Crystal record: Ag3InAl2Se6 (I-4)

The starting structure is a guess, made by putting other elements into another crystal's structure, and relaxing or resizing it with learned potentials.

Method
We optimised the atoms and lattice with plane-wave r2SCAN in our DFT code, keeping the symmetry. For comparison we relaxed it with PBEsol (our DFT code) and the machine-learned potential PET-MAD-S 1.6+D3(BJ).

Computing times, on virtual CPUs of a shared AMD EPYC server
Method | k-points | One run
r2SCAN (our DFT code) | 4×4×4 | 3.1 min on 2 CPUs
r2SCAN (VASP) | 4×4×4 | not given
PBEsol (our DFT code) | 4×4×4 | 1.7 min on 2 CPUs
r2SCAN+rVV10 (our DFT code) | 4×4×4 | 68 s on 4 CPUs
OFR2 (VASP) | 4×4×4 | not given
HSE06 (our DFT code) | 2×2×2 | 62 s on 4 CPUs
PET-MAD-S 1.6+D3(BJ) | n/a | under 1 s on 1 CPU
One run is the wall time to compute the 24-atom cell from scratch, at fixed geometry with those k-points, plus any analysis of its bands, orbitals and charges, which differs between methods. Semilocal runs correct the energies, forces and stresses of HSE06 (our DFT code) for a coarse k-mesh, and a single run's time leaves them out.

Properties
Formation energy (eV/atom): r2SCAN gives −0.672, PBEsol gives −0.503, PET-MAD-S 1.6+D3(BJ) gives −0.647
Bulk modulus (GPa): PBEsol gives 59, PET-MAD-S 1.6+D3(BJ) gives 55
Shear modulus (GPa): PBEsol gives 17, PET-MAD-S 1.6+D3(BJ) gives 15

Stability
At 0 K, PBEsol finds no imaginary vibration at the zone centre.

Structure
data_Ag3InAl2Se6
_symmetry_space_group_name_H-M 'I-4'
_symmetry_Int_Tables_number 82
_cell_length_a 6.052
_cell_length_b 6.052
_cell_length_c 33.743
_cell_angle_alpha 90
_cell_angle_beta 90
_cell_angle_gamma 90
loop_
_atom_site_label
_atom_site_fract_x
_atom_site_fract_y
_atom_site_fract_z
Al1 0 0 0.5
Al2 0.5 0 0.25
Al3 0 0.5 0.0803
Se1 0.2484 0.2878 0.0399
Se2 0.2386 0.2742 0.38
Se3 0.2674 0.2303 0.2098
Ag1 0 0 0
Ag2 0 0.5 0.25
Ag3 0 0 0.3363
Ag4 0.5 0 0.0792
In1 0 0 0.1658

Al has 4 Se at 2.40 Å; In has 4 Se at 2.60 Å; Ag has 4 Se at 2.65 to 2.67 Å.